Relaxed structures: I-42d MgGeP2(110) on P-4m2 HgCdTe2(001) [zincblende (100)]

3 cells of MgGeP2(110) on 6 of HgCdTe2(001), with [1-11] along [110]; the film is strained by +3.6% and −4.7% in the plane and +0.1% along its normal. The learned potential PET-MAD placed the film on the substrate, for up to three pairs of terminations. DFT then relaxed up to 6 Å on each side of the interface, with the rest of the substrate held and the rest of the film rigid, and the same atoms of each slab alone.

The strained slab of I-42d MgGeP2(110) alone (27 Ge, 27 Mg and 54 P atoms), relaxed in r2SCAN+rVV10:
108
Lattice="4.6089 4.6089 0 -13.8267 13.8267 0 0 0 30.24" pbc="T T F"
P 2.626 4.211 6.58
P -3.519 7.284 6.581
P -9.664 10.356 6.58
P -2.606 3.233 6.981
P -4.141 10.915 6.979
P -10.287 13.987 6.981
Mg 1.77 1.978 7.268
Mg -4.375 5.052 7.268
Mg -5.911 12.733 7.268
Ge 1.271 5.715 7.402
Ge -4.874 8.789 7.403
Ge -11.02 11.86 7.402
P -0.513 5.632 8.837
P -6.658 8.704 8.836
P -8.194 16.386 8.837
Mg 3.766 4.277 8.883
Mg -2.379 7.35 8.883
Mg -8.524 10.422 8.883
Ge -1.508 3.549 8.999
Ge -3.045 11.231 8.999
Ge -9.189 14.303 8.999
P 0.167 1.919 9.177
P -1.37 9.602 9.177
P -7.515 12.673 9.177
P -2.869 3.472 10.914
P -4.405 11.153 10.914
P -10.55 14.226 10.914
Ge 1.555 1.978 11.049
Ge -4.59 5.051 11.049
Ge -6.126 12.732 11.049
P 2.572 4.041 11.136
Mg 0.744 5.803 11.059
P -3.574 7.114 11.136
Mg -5.401 8.876 11.059
P -9.719 10.187 11.136
Mg -11.546 11.949 11.059
P 0.25 1.741 12.95
P -1.286 9.423 12.95
P -7.431 12.495 12.95
Mg -1.559 3.493 13.064
Ge 3.841 4.296 13.086
Ge -2.304 7.369 13.086
Ge -8.449 10.442 13.086
Mg -3.095 11.175 13.064
Mg -9.24 14.248 13.064
P -0.594 5.777 13.2
P -6.739 8.85 13.2
P -8.275 16.532 13.2
P 2.48 4.242 14.982
P -3.665 7.314 14.982
P -9.81 10.387 14.982
Mg 1.517 1.958 15.121
Mg -4.628 5.03 15.121
Ge 0.767 5.83 15.095
Ge -5.378 8.903 15.095
Ge -11.523 11.976 15.095
Mg -6.165 12.712 15.121
P -2.824 3.276 15.234
P -4.36 10.957 15.234
P -10.506 14.03 15.234
P -0.518 5.582 17.015
P -6.663 8.655 17.015
P -8.199 16.336 17.015
Mg 3.818 4.261 17.129
Mg -2.327 7.334 17.129
Mg -8.472 10.407 17.129
Ge -1.536 3.528 17.151
Ge -3.072 11.21 17.151
Ge -9.218 14.283 17.151
P 0.174 1.937 17.265
P -1.362 9.618 17.265
P -7.507 12.691 17.265
Ge 1.553 2.008 19.142
P -2.883 3.477 19.078
Ge -4.592 5.08 19.142
P -4.42 11.158 19.078
Ge -6.129 12.762 19.142
P -10.565 14.231 19.078
Mg 0.748 5.784 19.176
Mg -5.398 8.857 19.176
Mg -11.543 11.93 19.176
P 2.581 4.058 19.309
P -3.564 7.131 19.309
P -9.709 10.203 19.309
P 0.235 1.776 21.042
P -1.301 9.458 21.042
P -7.446 12.53 21.042
Ge 3.888 4.303 21.239
Ge -2.257 7.375 21.239
Ge -8.403 10.448 21.239
Mg -1.6 3.499 21.311
Mg -3.136 11.181 21.311
Mg -9.281 14.253 21.311
P -0.573 5.746 21.361
P -6.718 8.819 21.361
P -8.254 16.5 21.361
Ge 1.196 6.071 22.8
Ge -4.949 9.144 22.8
Ge -11.094 12.216 22.8
Mg 1.825 2.002 22.952
Mg -4.32 5.075 22.952
Mg -5.856 12.757 22.952
P 2.685 4.358 23.243
P -3.46 7.431 23.243
P -9.605 10.504 23.243
P -2.697 3.34 23.646
P -4.234 11.022 23.646
P -10.379 14.094 23.646
